Relaxed structures from a DFT study of Pb on C's site in SiC (P63mc)

They can include metastable forms and reference structures, such as a clean host or a free molecule. Learned potentials proposed many of the starting structures, and made any amorphous part.

A periodic cell (C47PbSi48, charge -1, net moment 1 μB), relaxed in DD-RSH-CAM:
96
Lattice="0 0 10.0772 9.2335 5.3309 0 0 10.6619 0" pbc="T T T"
Si 4.638 2.678 0.005
Si 0.003 5.322 0
Si 3.1 5.342 0.005
Si 6.167 5.336 0
Si 1.542 7.976 0.005
Si 4.602 8.009 0.004
Si 3.073 10.668 0
Si 6.14 10.674 0.005
Si 7.699 13.307 0.004
C 1.597 2.698 1.784
C 7.636 8.03 1.778
C 0.002 10.593 1.778
C 4.63 2.672 1.887
C 0.001 5.319 1.892
C 3.091 5.337 1.887
C 6.165 5.335 1.893
C 1.541 7.981 1.888
C 4.604 8.003 1.887
C 3.07 10.667 1.892
C 6.144 10.67 1.887
C 7.696 13.312 1.887
Si 9.231 7.106 2.094
Si 3.086 1.788 2.511
Si 1.553 4.442 2.511
Si 4.625 4.446 2.523
Si 0 7.096 2.523
Si 3.078 7.106 2.528
Si 6.146 7.12 2.511
Si 1.533 9.758 2.51
Si 4.606 9.779 2.523
Si 7.678 9.774 2.51
Si 6.155 12.439 2.528
Si 7.702 15.089 2.511
C 1.597 4.535 4.409
C 4.632 4.451 4.413
C 0 7.088 4.411
C 3.076 7.103 4.409
C 6.04 7.117 4.406
Pb 9.211 7.097 4.426
C 1.595 9.669 4.405
C 4.6 9.783 4.412
C 7.631 9.872 4.405
C 3.189 12.441 4.409
C 6.153 12.44 4.409
C 7.646 15 4.407
Si 6.165 5.336 5.034
Si 3.124 5.372 5.039
Si 1.554 7.934 5.039
Si 4.556 8.016 5.041
Si 3.071 10.663 5.036
Si 6.11 10.704 5.039
Si 9.231 10.654 5.035
Si 4.677 13.346 5.039
Si 7.682 13.264 5.041
Si 1.891 2.867 5.188
Si 7.324 8.213 5.196
Si 0.005 10.232 5.195
C 0 5.326 6.923
C 3.095 5.342 6.928
C 6.162 5.333 6.921
C 1.544 7.971 6.926
C 4.596 8.004 6.928
C 3.075 10.662 6.923
C 6.137 10.678 6.926
C 4.636 13.335 6.928
C 7.692 13.305 6.928
C 1.6 2.7 7.027
C 7.633 8.035 7.03
C 0.004 10.589 7.03
Si 0.004 3.558 7.555
Si 3.134 3.585 7.587
Si 1.553 6.207 7.562
Si 4.623 6.237 7.557
Si 7.696 6.218 7.555
Si 0.003 8.816 7.585
Si 3.067 8.878 7.558
Si 6.098 8.921 7.586
Si 1.545 11.549 7.554
Si 7.684 11.542 7.558
Si 4.614 11.566 7.562
Si 6.176 14.211 7.557
C 0.005 3.558 9.44
C 3.137 3.587 9.45
C 7.695 6.219 9.441
C 0.007 8.822 9.45
C 6.105 8.92 9.45
C 1.546 11.551 9.44
C 1.55 6.204 9.457
C 4.632 6.236 9.454
C 3.066 8.889 9.455
C 7.693 11.536 9.455
C 4.61 11.566 9.457
C 6.178 14.219 9.455
Si 1.585 2.691 10.006
Si 7.653 8.023 10.002
Si 0.004 10.611 10.002

A periodic cell (C47PbSi48, charge +1, net moment 1 μB), relaxed in DD-RSH-CAM:
96
Lattice="0 0 10.0772 9.2335 5.3309 0 0 10.6619 0" pbc="T T T"
Si 0.003 5.324 0
Si 3.099 5.343 0.006
Si 6.162 5.333 0.001
Si 1.543 7.976 0.006
Si 4.601 8.006 0.004
Si 3.073 10.666 -0.001
Si 6.141 10.673 0.005
Si 4.639 13.337 0.006
Si 7.695 13.306 0.005
C 1.601 2.701 1.776
C 7.635 8.028 1.777
C 9.231 15.924 1.778
C 0.001 5.32 1.895
C 3.092 5.34 1.887
C 6.164 5.335 1.896
C 1.539 7.984 1.889
C 4.606 8.004 1.886
C 3.069 10.667 1.895
C 6.146 10.665 1.888
C 4.632 13.333 1.888
C 7.696 13.312 1.886
Si 0.001 1.777 2.036
Si 3.09 1.79 2.5
Si 1.558 4.447 2.501
Si 4.623 4.445 2.518
Si 3.077 7.111 2.515
Si 6.143 7.117 2.498
Si 1.528 9.763 2.495
Si 4.607 9.777 2.516
Si 7.681 9.768 2.494
Si 6.157 12.435 2.515
Si 9.232 12.428 2.517
Si 7.697 15.086 2.5
Pb 0.027 1.784 4.371
C 4.623 4.446 4.411
C 1.603 4.539 4.407
C 3.073 7.126 4.402
C 6.053 7.107 4.407
C 1.55 9.728 4.408
C 4.601 9.778 4.411
C 7.663 9.805 4.408
C 3.181 12.447 4.407
C 6.162 12.419 4.402
C 9.23 12.423 4.412
C 7.636 15.002 4.407
Si 0.011 5.324 5.041
Si 6.147 5.322 5.041
Si 3.12 5.387 5.036
Si 1.542 7.947 5.039
Si 4.548 8.017 5.039
Si 3.074 10.674 5.041
Si 6.112 10.689 5.039
Si 4.681 13.335 5.036
Si 7.673 13.253 5.038
Si 1.898 2.883 5.2
Si 7.309 8.172 5.218
Si 9.183 15.574 5.215
C 0.003 5.328 6.921
C 3.096 5.345 6.923
C 6.156 5.33 6.922
C 1.54 7.981 6.923
C 4.603 8.006 6.925
C 3.077 10.664 6.921
C 6.144 10.668 6.923
C 4.638 13.334 6.923
C 7.696 13.307 6.925
C 1.607 2.704 7.029
C 7.645 8.02 7.02
C 9.23 15.93 7.023
Si 0.011 3.57 7.562
Si 3.142 3.59 7.603
Si 1.551 6.208 7.562
Si 4.624 6.232 7.564
Si 7.678 6.205 7.568
Si 0.002 8.816 7.605
Si 3.066 8.886 7.563
Si 6.1 8.918 7.604
Si 1.557 11.548 7.561
Si 7.691 11.537 7.563
Si 4.614 11.563 7.562
Si 6.172 14.212 7.564
C 0.004 3.556 9.44
C 7.694 6.217 9.442
C 1.543 11.55 9.439
C 3.14 3.588 9.454
C 1.549 6.206 9.455
C 4.631 6.234 9.455
C 0.004 8.824 9.453
C 3.065 8.888 9.455
C 6.108 8.915 9.452
C 7.692 11.535 9.455
C 4.611 11.563 9.455
C 6.176 14.218 9.455
Si 1.591 2.694 9.999
Si 7.652 8.021 9.999
Si 0.002 10.61 10

A periodic cell (C47PbSi48, charge -2), relaxed in DD-RSH-CAM:
96
Lattice="0 0 10.0772 9.2335 5.3309 0 0 10.6619 0" pbc="T T T"
Si 4.641 2.679 0.003
Si 3.103 5.343 0.003
Si 1.545 7.979 0.003
Si 4.606 8.013 0.001
Si 6.145 10.674 0.003
Si 7.705 13.309 0.001
C 1.597 2.697 1.786
C 7.638 8.031 1.776
C 0.004 10.594 1.777
C 4.63 2.672 1.886
C 0.003 5.32 1.887
C 3.091 5.337 1.886
C 6.164 5.334 1.889
C 1.542 7.982 1.886
C 4.605 8.004 1.885
C 3.072 10.668 1.887
C 6.146 10.67 1.886
C 7.697 13.312 1.885
Si 9.232 7.106 2.113
Si 3.086 1.788 2.514
Si 1.553 4.442 2.514
Si 4.626 4.447 2.526
Si 0.001 7.095 2.525
Si 3.078 7.106 2.533
Si 6.148 7.12 2.514
Si 1.534 9.76 2.511
Si 4.606 9.78 2.525
Si 7.681 9.774 2.511
Si 6.156 12.439 2.533
Si 7.702 15.091 2.514
C 1.59 4.532 4.409
C 4.631 4.45 4.414
C 0 7.085 4.408
C 3.071 7.101 4.412
C 6.034 7.113 4.4
C 1.602 9.675 4.398
C 4.597 9.784 4.409
C 7.639 9.875 4.398
C 3.183 12.438 4.408
C 6.148 12.436 4.412
C 7.638 14.997 4.401
Pb 9.179 7.077 4.467
Si 6.165 5.336 5.032
Si 3.122 5.367 5.042
Si 1.546 7.943 5.043
Si 4.558 8.02 5.046
Si 3.069 10.661 5.035
Si 6.114 10.694 5.043
Si 9.228 10.654 5.035
Si 4.671 13.346 5.042
Si 7.686 13.264 5.046
Si 1.881 2.861 5.188
Si 7.287 8.232 5.213
Si 0.002 10.191 5.212
C -0.001 5.327 6.924
C 3.093 5.341 6.928
C 6.164 5.335 6.92
C 1.549 7.968 6.928
C 4.592 8.001 6.93
C 3.075 10.662 6.924
C 6.136 10.684 6.928
C 4.635 13.334 6.928
C 7.687 13.303 6.93
C 1.598 2.699 7.027
C 7.638 8.037 7.039
C 0.007 10.593 7.038
Si 1.541 0.892 7.552
Si 0.006 3.552 7.553
Si 3.132 3.584 7.575
Si 1.556 6.208 7.562
Si 4.622 6.241 7.553
Si 7.704 6.224 7.555
Si 0.005 8.814 7.567
Si 3.07 8.873 7.556
Si 6.096 8.924 7.568
Si 7.681 11.548 7.554
Si 4.617 11.568 7.562
Si 6.179 14.208 7.553
C 0.01 3.562 9.44
C 3.14 3.588 9.445
C 7.696 6.219 9.442
C 0.011 8.824 9.443
C 6.109 8.923 9.444
C 1.552 11.553 9.44
C 1.553 6.207 9.457
C 4.635 6.238 9.452
C 3.07 8.892 9.454
C 7.698 11.538 9.454
C 4.614 11.567 9.457
C 6.182 14.221 9.453
Si 1.587 2.692 10.006
Si 7.657 8.024 9.999
Si 0.007 10.613 9.998
Si 0.007 5.325 10.075
Si 6.168 5.337 10.074
Si 3.077 10.67 10.075

A periodic cell (C47PbSi48, charge +6), relaxed in DD-RSH-CAM:
96
Lattice="0 0 10.0772 9.2335 5.3309 0 0 10.6619 0" pbc="T T T"
Si 0 5.343 0.003
Si 6.144 5.323 0.004
Si 3.086 5.352 0.01
Si 1.552 7.978 0.007
Si 4.594 7.992 0.008
Si 3.089 10.654 0.003
Si 6.147 10.681 0.007
Si 4.639 13.322 0.01
Si 7.679 13.308 0.009
Si 9.23 7.106 1.78
C 1.561 2.678 1.866
C 4.621 2.668 1.892
C 0 5.33 1.9
C 3.084 5.332 1.892
C 6.156 5.33 1.901
C 1.536 7.99 1.889
C 4.612 8 1.891
C 7.669 8.008 1.863
C 3.077 10.661 1.9
C 6.149 10.661 1.889
C 7.696 13.32 1.891
C 9.232 15.964 1.864
Si 4.614 4.44 2.51
Si 1.546 4.47 2.485
Si 3.076 7.109 2.494
Si 6.125 7.1 2.486
Si 1.557 9.751 2.483
Si 4.617 9.77 2.51
Si 7.685 9.799 2.483
Si 3.105 12.43 2.485
Si 6.155 12.435 2.494
Si 9.232 12.439 2.51
Si 7.673 15.081 2.487
Pb 0.013 1.773 4.308
C 4.625 4.447 4.413
C 1.537 4.456 4.401
C 3.075 7.113 4.389
C 6.141 7.101 4.403
C 1.554 9.769 4.399
C 4.609 9.775 4.413
C 7.698 9.788 4.4
C 3.086 12.427 4.401
C 6.156 12.431 4.389
C 9.231 12.429 4.413
C 7.682 15.093 4.404
Si -0.001 5.346 5.073
Si 6.143 5.323 5.075
Si 3.136 5.383 5.053
Si 1.551 7.915 5.055
Si 4.538 8.021 5.052
Si 3.091 10.652 5.073
Si 6.092 10.712 5.055
Si 7.676 13.244 5.051
Si 4.69 13.351 5.053
Si 2.077 2.976 5.283
Si 7.174 8.297 5.27
Si 0 10.05 5.275
C 0 5.339 6.933
C 3.083 5.336 6.926
C 6.147 5.325 6.934
C 1.54 7.988 6.926
C 4.608 7.997 6.925
C 3.086 10.656 6.933
C 6.15 10.665 6.926
C 4.624 13.328 6.926
C 7.691 13.318 6.925
C 1.54 2.665 6.973
C 7.695 7.997 6.969
C 0.002 10.66 6.97
Si 0 3.598 7.569
Si 3.157 3.598 7.621
Si 1.544 6.213 7.579
Si 4.62 6.227 7.58
Si 7.657 6.197 7.567
Si 0 8.797 7.616
Si 3.071 8.883 7.579
Si 6.083 8.926 7.614
Si 1.578 11.526 7.569
Si 7.69 11.543 7.579
Si 4.615 11.555 7.579
Si 6.165 14.213 7.579
C 0.001 3.555 9.449
C 7.693 6.217 9.447
C 1.542 11.549 9.449
C 3.112 3.573 9.474
C 1.543 6.211 9.459
C 4.622 6.225 9.46
C 3.07 8.885 9.459
C 6.122 8.902 9.468
C 7.692 11.542 9.459
C 4.612 11.556 9.459
C 6.163 14.215 9.46
C 9.232 14.176 9.469
Si 1.577 2.687 9.974
Si 7.654 8.018 9.973
Si 9.232 15.946 9.972

A periodic cell (C47PbSi48, charge +5, net moment 1 μB), relaxed in DD-RSH-CAM:
96
Lattice="0 0 10.0772 9.2335 5.3309 0 0 10.6619 0" pbc="T T T"
Si 3.087 5.349 0.002
Si 6.149 5.327 -0.001
Si 1.548 7.977 0.004
Si 4.594 7.995 0.005
Si 6.144 10.679 0.004
Si 4.637 13.326 0.002
Si 7.683 13.307 0.005
C 1.592 2.695 1.802
C 7.652 8.019 1.813
C 0 10.612 1.814
Si 0.011 1.781 1.873
C 4.625 2.67 1.887
C -0.001 5.326 1.896
C 3.086 5.334 1.887
C 6.159 5.332 1.897
C 1.537 7.988 1.888
C 4.61 8.001 1.889
C 3.074 10.663 1.895
C 6.148 10.663 1.888
C 7.696 13.319 1.889
Si 4.617 4.442 2.504
Si 1.549 4.456 2.472
Si 3.076 7.109 2.491
Si 6.136 7.108 2.477
Si 1.545 9.757 2.476
Si 4.613 9.773 2.506
Si 7.683 9.786 2.475
Si 3.095 12.439 2.473
Si 6.156 12.436 2.491
Si 9.232 12.435 2.506
Si 7.686 15.087 2.478
Pb 9.199 7.109 4.298
C 1.532 4.446 4.394
C 4.624 4.446 4.406
C 3.073 7.112 4.387
C 6.146 7.102 4.4
C 1.549 9.772 4.396
C 4.606 9.775 4.409
C 7.699 9.778 4.397
C 3.082 12.428 4.394
C 6.158 12.431 4.387
C 9.23 12.427 4.408
C 7.686 15.098 4.4
Si 3.129 5.375 5.046
Si 1.545 7.924 5.05
Si 4.542 8.02 5.047
Si 4.681 13.349 5.045
Si 7.68 13.253 5.047
Si 6.143 5.322 5.067
Si 3.086 10.654 5.065
Si 6.094 10.707 5.05
Si 9.232 10.673 5.066
Si 2.041 2.952 5.279
Si 7.185 8.288 5.294
Si 0.001 10.091 5.286
C 3.082 5.336 6.918
C 6.148 5.326 6.928
C 1.538 7.987 6.922
C 4.606 7.997 6.921
C 3.081 10.657 6.928
C 6.147 10.664 6.922
C 9.232 10.666 6.928
C 4.623 13.327 6.918
C 7.69 13.316 6.921
C 1.547 2.669 6.983
C 7.669 8.007 7.004
C 9.231 15.967 7.001
Si 3.154 3.597 7.612
Si 1.542 6.212 7.573
Si 4.619 6.227 7.573
Si 7.658 6.197 7.579
Si 3.067 8.882 7.573
Si 6.08 8.925 7.623
Si 9.229 8.924 7.575
Si 1.571 11.526 7.575
Si 7.688 11.542 7.573
Si 4.612 11.556 7.573
Si 9.232 14.129 7.62
Si 6.164 14.212 7.573
C 0.001 3.555 9.445
C 7.692 6.216 9.447
C 1.541 11.549 9.445
C 3.12 3.577 9.455
C 1.543 6.209 9.454
C 4.622 6.227 9.455
C -0.001 8.835 9.463
C 3.068 8.885 9.455
C 6.112 8.908 9.465
C 7.691 11.54 9.455
C 4.611 11.558 9.455
C 6.166 14.216 9.455
Si 1.584 2.691 9.978
Si 7.651 8.019 9.982
Si 9.232 15.942 9.982
Si 3.082 10.658 10.074
Si 9.232 10.666 10.075

A periodic cell (C47PbSi48, charge +2, net moment 2 μB), relaxed in DD-RSH-CAM:
96
Lattice="0 0 10.0772 9.2335 5.3309 0 0 10.6619 0" pbc="T T T"
Si 0.001 5.327 0
Si 3.095 5.344 0.005
Si 6.16 5.332 0.002
Si 1.544 7.975 0.007
Si 4.598 8.004 0.007
Si 3.076 10.664 0
Si 6.14 10.675 0.006
Si 4.638 13.335 0.005
Si 7.693 13.306 0.007
C 1.606 2.703 1.773
C 7.637 8.031 1.777
C 0.002 10.594 1.778
C 4.63 2.672 1.889
C 0.001 5.322 1.897
C 3.091 5.338 1.889
C 6.165 5.335 1.898
C 1.54 7.984 1.89
C 4.608 8.003 1.89
C 3.071 10.666 1.896
C 6.146 10.668 1.89
C 7.697 13.315 1.89
Si 0.007 1.781 1.996
Si 3.089 1.788 2.488
Si 1.554 4.445 2.489
Si 4.623 4.446 2.514
Si 0 7.099 2.515
Si 3.078 7.109 2.51
Si 6.147 7.119 2.492
Si 1.534 9.759 2.491
Si 4.61 9.777 2.515
Si 7.68 9.775 2.491
Si 6.157 12.438 2.51
Si 7.7 15.09 2.493
Pb 9.228 7.104 4.345
C 4.627 4.447 4.412
C 1.571 4.492 4.405
C -0.001 7.095 4.412
C 3.077 7.11 4.4
C 6.094 7.113 4.409
C 1.569 9.717 4.407
C 4.606 9.778 4.412
C 7.661 9.825 4.407
C 3.139 12.439 4.405
C 6.158 12.436 4.4
C 7.669 15.048 4.409
Si 0 5.334 5.049
Si 6.153 5.329 5.05
Si 3.122 5.374 5.04
Si 1.552 7.935 5.042
Si 4.557 8.013 5.041
Si 3.081 10.658 5.049
Si 6.109 10.703 5.042
Si 4.677 13.343 5.04
Si 7.68 13.266 5.041
Si 1.935 2.892 5.237
Si 7.306 8.221 5.244
Si 0.002 10.212 5.244
C 0.001 5.331 6.924
C 3.09 5.339 6.921
C 6.155 5.329 6.925
C 1.54 7.98 6.924
C 4.603 8.002 6.924
C 3.079 10.661 6.924
C 6.143 10.67 6.924
C 4.631 13.332 6.922
C 7.694 13.311 6.924
C 1.585 2.691 7.019
C 7.644 8.024 7.03
C 0 10.602 7.03
Si 0 3.579 7.572
Si 3.144 3.591 7.606
Si 1.548 6.209 7.567
Si 4.622 6.231 7.567
Si 7.673 6.206 7.574
Si 0.001 8.81 7.612
Si 3.067 8.882 7.567
Si 6.093 8.921 7.612
Si 1.562 11.535 7.572
Si 7.688 11.54 7.567
Si 4.613 11.561 7.567
Si 6.169 14.213 7.567
C 0.003 3.557 9.443
C 7.694 6.218 9.445
C 1.544 11.549 9.443
C 3.133 3.585 9.452
C 1.548 6.206 9.456
C 4.628 6.232 9.457
C 0.003 8.823 9.457
C 3.065 8.887 9.457
C 6.104 8.917 9.456
C 7.691 11.537 9.456
C 4.61 11.563 9.456
C 6.173 14.218 9.457
Si 1.589 2.693 9.993
Si 7.648 8.024 9.996
Si 0.001 10.607 9.996

A periodic cell (C47PbSi48, charge +4), relaxed in DD-RSH-CAM:
96
Lattice="0 0 10.0772 9.2335 5.3309 0 0 10.6619 0" pbc="T T T"
Si 0 5.33 -0.001
Si 3.092 5.347 0.004
Si 6.155 5.329 0.003
Si 1.545 7.976 0.01
Si 4.597 8.001 0.009
Si 3.078 10.661 -0.001
Si 6.142 10.675 0.009
Si 4.638 13.33 0.004
Si 7.689 13.306 0.011
C 1.615 2.709 1.759
C 7.642 8.028 1.78
C 0.002 10.601 1.784
Si 0.023 1.793 1.943
C 0.001 5.323 1.898
C 3.09 5.338 1.891
C 6.163 5.334 1.9
C 1.539 7.988 1.896
C 4.611 8.002 1.895
C 3.072 10.666 1.898
C 6.149 10.664 1.895
C 4.629 13.333 1.891
C 7.697 13.318 1.896
Si 3.087 1.787 2.467
Si 1.553 4.444 2.468
Si 4.623 4.445 2.506
Si 0 7.1 2.51
Si 3.078 7.112 2.498
Si 6.151 7.116 2.478
Si 1.533 9.766 2.477
Si 4.611 9.776 2.509
Si 7.685 9.771 2.477
Si 6.158 12.436 2.498
Si 7.699 15.095 2.479
Pb 9.228 7.096 4.276
C 1.532 4.439 4.395
C 4.625 4.447 4.408
C 3.071 7.117 4.394
C 6.148 7.103 4.404
C 1.536 9.785 4.402
C 4.602 9.775 4.411
C 7.703 9.762 4.402
C 3.07 12.431 4.394
C 6.159 12.425 4.394
C 9.229 12.423 4.411
C 7.687 15.097 4.405
Si 3.126 5.374 5.045
Si 4.554 8.018 5.048
Si 4.678 13.346 5.045
Si 7.682 13.262 5.048
Si 6.148 5.325 5.065
Si 1.537 7.936 5.053
Si 3.079 10.657 5.064
Si 6.102 10.691 5.052
Si 9.231 10.664 5.064
Si 2.021 2.943 5.29
Si 7.247 8.242 5.303
Si 9.223 15.481 5.309
C 3.083 5.336 6.917
C 6.151 5.327 6.93
C 1.537 7.985 6.926
C 4.605 7.998 6.923
C 3.078 10.658 6.928
C 6.146 10.664 6.925
C 9.232 10.662 6.928
C 4.625 13.327 6.917
C 7.691 13.314 6.924
C 1.556 2.674 7.001
C 7.653 8.013 7.038
C 9.229 15.943 7.043
Si 3.156 3.597 7.614
Si 1.542 6.21 7.573
Si 4.621 6.228 7.574
Si 7.662 6.199 7.592
Si 3.067 8.881 7.574
Si 6.083 8.924 7.628
Si 9.228 8.918 7.583
Si 1.566 11.525 7.584
Si 7.687 11.54 7.575
Si 4.612 11.555 7.573
Si 9.232 14.129 7.632
Si 6.167 14.213 7.574
C 0.002 3.557 9.446
C 3.131 3.583 9.448
C 1.544 11.549 9.447
C 1.546 6.208 9.458
C 4.625 6.23 9.458
C 7.691 6.216 9.453
C 0.001 8.823 9.466
C 3.066 8.885 9.459
C 6.105 8.914 9.463
C 7.69 11.538 9.459
C 4.611 11.56 9.458
C 6.17 14.215 9.458
Si 1.592 2.695 9.98
Si 7.647 8.022 9.991
Si 9.232 15.938 9.992

A periodic cell (C47PbSi48, charge +3, net moment 3 μB), relaxed in DD-RSH-CAM:
96
Lattice="0 0 10.0772 9.2335 5.3309 0 0 10.6619 0" pbc="T T T"
Si 0.001 5.333 0.011
Si 3.091 5.346 0.016
Si 6.154 5.33 0.011
Si 1.546 7.978 0.015
Si 4.598 8 0.016
Si 3.08 10.661 0.01
Si 6.143 10.677 0.015
Si 4.637 13.331 0.016
Si 7.688 13.309 0.016
C 1.584 2.691 1.829
C 7.649 8.022 1.827
C -0.001 10.608 1.827
C 4.626 2.671 1.898
C 0 5.325 1.907
C 3.087 5.336 1.898
C 6.16 5.333 1.908
C 1.538 7.985 1.897
C 4.608 8.002 1.898
C 3.073 10.664 1.907
C 6.146 10.666 1.897
C 7.695 13.316 1.898
Si 9.232 7.106 1.968
Si 4.619 4.444 2.525
Si 1.551 4.459 2.505
Si 3.077 7.108 2.518
Si 6.132 7.11 2.506
Si 1.546 9.752 2.504
Si 4.612 9.775 2.525
Si 7.68 9.791 2.504
Si 3.098 12.44 2.505
Si 6.155 12.438 2.518
Si 9.232 12.435 2.525
Si 7.685 15.083 2.506
Pb -0.001 1.773 4.392
C 4.625 4.448 4.423
C 1.573 4.503 4.416
C -0.001 7.098 4.423
C 3.078 7.11 4.408
C 6.084 7.11 4.417
C 1.578 9.71 4.415
C 4.608 9.778 4.423
C 7.658 9.838 4.415
C 3.149 12.437 4.415
C 6.157 12.437 4.408
C 7.661 15.042 4.417
Si 0 5.341 5.064
Si 6.149 5.327 5.065
Si 3.127 5.38 5.054
Si 1.556 7.926 5.054
Si 4.548 8.016 5.053
Si 3.086 10.656 5.064
Si 6.103 10.712 5.055
Si 4.684 13.346 5.054
Si 7.677 13.259 5.053
Si 1.971 2.913 5.234
Si 7.267 8.246 5.231
Si 0.004 10.168 5.23
C 0.001 5.333 6.937
C 3.089 5.339 6.936
C 6.154 5.33 6.937
C 1.54 7.982 6.936
C 4.604 8.002 6.936
C 3.081 10.661 6.937
C 6.145 10.67 6.936
C 4.63 13.333 6.936
C 7.694 13.314 6.935
C 1.575 2.686 7.01
C 7.66 8.017 7.009
C 0.001 10.621 7.008
Si 0.001 3.584 7.577
Si 3.143 3.591 7.618
Si 1.547 6.211 7.579
Si 4.622 6.23 7.58
Si 7.671 6.205 7.576
Si 0.002 8.813 7.616
Si 3.068 8.883 7.579
Si 6.095 8.921 7.616
Si 1.566 11.535 7.577
Si 7.689 11.542 7.579
Si 4.614 11.56 7.58
Si 6.168 14.214 7.58
C 0.001 3.556 9.456
C 3.121 3.579 9.472
C 1.545 6.208 9.467
C 4.626 6.229 9.467
C 7.694 6.219 9.455
C 0.001 8.837 9.47
C 3.067 8.887 9.467
C 6.115 8.91 9.47
C 7.692 11.539 9.467
C 1.542 11.55 9.456
C 4.611 11.561 9.467
C 6.169 14.218 9.467
Si 1.58 2.689 10.007
Si 7.653 8.02 10.006
Si 0 10.614 10.005

A periodic cell (C47PbSi48, charge +1, atomic moments summing to 0.6 μB), relaxed in r2SCAN:
96
Lattice="0 0 10.0772 9.2335 5.3309 0 0 10.6619 0" pbc="T T T"
Si 0.002 5.324 0.002
Si 3.097 5.343 0.007
Si 6.161 5.333 0.002
Si 1.54 7.977 0.006
Si 4.599 8.005 0.006
Si 3.072 10.667 0
Si 6.141 10.672 0.007
Si 4.636 13.337 0.007
Si 7.694 13.305 0.005
C 1.598 2.699 1.779
C 7.637 8.024 1.785
C 9.229 15.921 1.779
C 0 5.319 1.895
C 3.092 5.341 1.887
C 6.163 5.335 1.896
C 1.535 7.984 1.889
C 4.603 8.004 1.887
C 3.068 10.669 1.895
C 6.145 10.663 1.889
C 4.635 13.333 1.888
C 7.696 13.31 1.886
Si 0.003 1.769 2.053
Si 3.092 1.792 2.5
Si 1.558 4.448 2.502
Si 4.622 4.445 2.519
Si 3.075 7.111 2.515
Si 6.14 7.117 2.499
Si 1.528 9.763 2.495
Si 4.606 9.777 2.517
Si 7.682 9.768 2.498
Si 6.159 12.432 2.515
Si 9.232 12.426 2.518
Si 7.695 15.084 2.5
Pb 0.021 1.788 4.374
C 4.623 4.449 4.412
C 1.602 4.541 4.407
C 3.067 7.129 4.402
C 6.041 7.107 4.409
C 1.547 9.734 4.407
C 4.598 9.78 4.412
C 7.66 9.806 4.41
C 6.165 12.42 4.402
C 9.228 12.423 4.412
C 3.186 12.45 4.409
C 7.636 15.009 4.407
Si 0.009 5.323 5.041
Si 6.144 5.323 5.043
Si 3.116 5.386 5.037
Si 1.537 7.948 5.043
Si 4.542 8.018 5.043
Si 3.073 10.676 5.042
Si 6.114 10.687 5.043
Si 4.685 13.338 5.038
Si 7.676 13.257 5.042
Si 1.896 2.878 5.196
Si 7.311 8.161 5.218
Si 9.184 15.581 5.207
C 0.002 5.325 6.921
C 3.094 5.346 6.924
C 6.154 5.33 6.923
C 1.536 7.981 6.926
C 4.596 8.007 6.928
C 3.075 10.665 6.921
C 6.143 10.666 6.927
C 4.64 13.335 6.924
C 7.695 13.305 6.928
C 1.609 2.707 7.025
C 7.638 8.023 7.024
C 9.228 15.937 7.015
Si 0.009 3.567 7.564
Si 3.141 3.589 7.604
Si 1.548 6.208 7.564
Si 4.621 6.232 7.565
Si 7.673 6.209 7.569
Si 3.061 8.888 7.565
Si 6.096 8.915 7.607
Si 7.69 11.534 7.565
Si 1.556 11.553 7.56
Si 4.613 11.564 7.562
Si 9.232 14.149 7.603
Si 6.171 14.213 7.566
C 1.541 0.889 9.438
C 0.001 3.557 9.441
C 7.691 6.217 9.442
C 3.136 3.588 9.456
C 1.546 6.207 9.455
C 4.628 6.234 9.456
C 0.001 8.829 9.452
C 3.063 8.889 9.457
C 6.108 8.913 9.456
C 7.691 11.534 9.455
C 4.61 11.563 9.455
C 6.174 14.218 9.457
Si 1.587 2.695 10.003
Si 7.655 8.021 10.006
Si 0 10.613 10.004
